Relaxed surfaces of Au (Fm-3m)

Miller indices refer to the conventional cell with roughly a = 4.1 Å. A slab's termination, or an adsorbate's site, needn't be the most stable one. Unless it was free, the lattice is the bulk crystal's, which may come from another functional.

A (111) slab (Au7), relaxed in r2SCAN+rVV10:
7
Lattice="2.8989 0 0 -1.4494 2.5105 0 0 0 28.4216" pbc="T T F"
Au 0 0 7.067
Au 0 1.674 9.468
Au 1.449 0.837 11.833
Au 0 0 14.211
Au 0 1.674 16.588
Au 1.449 0.837 18.953
Au 0 0 21.355

A (221) slab (Au23), relaxed in r2SCAN+rVV10:
23
Lattice="2.8989 0 0 0 8.6966 0 0 0 29.252" pbc="T T F"
Au 0 0.171 7.287
Au 1.449 2.511 7.761
Au 0 4.805 8.387
Au 1.449 7.149 8.994
Au 0 0.926 9.947
Au 1.449 3.371 10.538
Au 0 5.799 11.146
Au 1.449 8.155 11.901
Au 0 1.925 12.592
Au 1.449 4.367 13.239
Au 0 6.749 13.956
Au 1.449 0.483 14.626
Au 0 2.914 15.296
Au 1.449 5.296 16.013
Au 0 7.738 16.66
Au 1.449 1.508 17.351
Au 0 3.864 18.106
Au 1.449 6.292 18.714
Au 0 0.04 19.305
Au 1.449 2.514 20.258
Au 0 4.858 20.865
Au 1.449 7.152 21.491
Au 0 0.795 21.965

A (311) slab (Au26), relaxed in r2SCAN+rVV10:
26
Lattice="2.8989 0 0 0 9.6145 0 0 0 30.2891" pbc="T T F"
Au 0 9.52 7.385
Au 1.449 7.291 8.287
Au 0 2.537 8.365
Au 0 5.16 9.355
Au 1.449 0.417 9.737
Au 1.449 3.13 10.787
Au 0 7.787 10.806
Au 1.449 5.674 12.022
Au 0 0.897 12.107
Au 0 3.512 13.273
Au 1.449 8.292 13.278
Au 1.449 1.313 14.547
Au 0 6.122 14.529
Au 1.449 3.932 15.742
Au 0 8.736 15.76
Au 0 1.732 17.016
Au 1.449 6.567 17.011
Au 0 4.348 18.182
Au 1.449 9.185 18.267
Au 1.449 2.114 19.502
Au 0 7.071 19.483
Au 1.449 4.827 20.552
Au 0 0.084 20.934
Au 0 2.707 21.924
Au 1.449 7.568 22.002
Au 0 5.339 22.904

A (211) slab (Au19), relaxed in r2SCAN+rVV10:
19
Lattice="2.8989 0 0 0 7.1008 0 0 0 29.283" pbc="T T F"
Au 0 6.909 7.312
Au 1.449 4.584 7.88
Au 0 2.321 8.628
Au 1.449 0.056 9.705
Au 0 4.735 10.427
Au 1.449 2.415 11.278
Au 0 0.022 12.152
Au 1.449 4.743 12.953
Au 0 2.378 13.81
Au 1.449 0 14.642
Au 0 4.723 15.473
Au 1.449 2.357 16.33
Au 0 7.079 17.131
Au 1.449 4.686 18.005
Au 0 2.365 18.856
Au 1.449 7.045 19.578
Au 0 4.78 20.656
Au 1.449 2.517 21.403
Au 0 0.191 21.971

A (221) slab (Au46), relaxed in r2SCAN+rVV10:
46
Lattice="2.8989 0 0 0 17.3933 0 0 0 29.9353" pbc="T T F"
Au 0 0.198 7.305
Au 1.449 2.532 7.816
Au 1.449 11.188 7.939
Au 0 13.532 8.397
Au 0 4.826 8.457
Au 1.449 15.863 9.003
Au 1.449 7.135 9.063
Au 0 9.486 9.645
Au 0 0.929 9.975
Au 1.449 3.357 10.594
Au 1.449 12.026 10.576
Au 0 14.493 11.143
Au 0 5.773 11.231
Au 1.449 8.204 11.822
Au 1.449 16.848 11.919
Au 0 10.581 12.533
Au 0 1.9 12.645
Au 1.449 13.051 13.216
Au 1.449 4.343 13.296
Au 0 6.772 13.924
Au 0 15.449 13.955
Au 1.449 9.182 14.589
Au 1.449 0.461 14.679
Au 0 2.896 15.346
Au 0 11.618 15.256
Au 1.449 5.307 16.011
Au 1.449 14.023 15.98
Au 0 7.736 16.639
Au 0 16.421 16.719
Au 1.449 10.179 17.29
Au 1.449 1.498 17.403
Au 0 12.624 18.016
Au 0 3.874 18.113
Au 1.449 6.306 18.704
Au 1.449 14.979 18.793
Au 0 8.721 19.341
Au 0 0.052 19.359
Au 1.449 11.149 19.96
Au 1.449 2.593 20.29
Au 0 4.943 20.872
Au 0 13.609 20.932
Au 1.449 7.253 21.479
Au 1.449 15.94 21.539
Au 0 0.891 21.996
Au 0 9.546 22.119
Au 1.449 11.881 22.631

A (511) slab (Au20), relaxed in r2SCAN+rVV10:
20
Lattice="2.8989 0 0 -1.4494 7.5315 0 0 0 29.2105" pbc="T T F"
Au 0 0.008 7.294
Au 0 2.73 7.917
Au 0 5.455 8.492
Au 1.449 0.824 9.565
Au 1.449 3.681 10.227
Au 1.449 6.403 11.041
Au 0 1.702 11.858
Au 0 4.47 12.617
Au 0 7.259 13.422
Au 1.449 2.517 14.223
Au 1.449 5.293 14.987
Au 0 0.551 15.788
Au 0 3.341 16.594
Au 0 6.109 17.353
Au 1.449 1.408 18.17
Au 1.449 4.13 18.983
Au 1.449 6.986 19.645
Au 0 2.356 20.718
Au 0 5.08 21.293
Au 1.449 0.271 21.916

A (110) slab (Au22), relaxed in r2SCAN+rVV10:
22
Lattice="2.8989 0 0 0 8.1993 0 0 0 30.1639" pbc="T T F"
Au 0 0.006 7.373
Au 1.449 2.106 8.503
Au 1.449 6.107 8.508
Au 0 4.103 9.826
Au 0 0.002 10.146
Au 1.449 2.114 11.443
Au 1.449 6.087 11.445
Au 0 0.001 12.925
Au 0 4.097 12.891
Au 1.449 2.058 14.36
Au 1.449 6.14 14.353
Au 0 4.109 15.81
Au 0 8.191 15.804
Au 1.449 2.049 17.238
Au 1.449 6.152 17.272
Au 0 4.162 18.719
Au 0 8.135 18.721
Au 1.449 2.048 20.018
Au 1.449 6.146 20.338
Au 0 4.142 21.656
Au 0 8.144 21.661
Au 1.449 2.044 22.791

A (331) slab (Au17), relaxed in r2SCAN+rVV10:
17
Lattice="2.8989 0 0 1.4494 6.318 0 0 0 29.2683" pbc="T T F"
Au 2.899 0.07 7.269
Au 1.449 2.336 7.991
Au 2.899 4.573 8.864
Au 2.899 0.62 10.008
Au 1.449 2.988 10.841
Au 2.899 5.277 11.809
Au 2.899 1.327 12.754
Au 1.449 3.653 13.697
Au 2.899 5.985 14.634
Au 2.899 1.999 15.571
Au 1.449 4.326 16.515
Au 1.449 0.376 17.46
Au 2.899 2.665 18.428
Au 1.449 5.033 19.261
Au 1.449 1.08 20.405
Au 2.899 3.317 21.278
Au 1.449 5.582 21.999
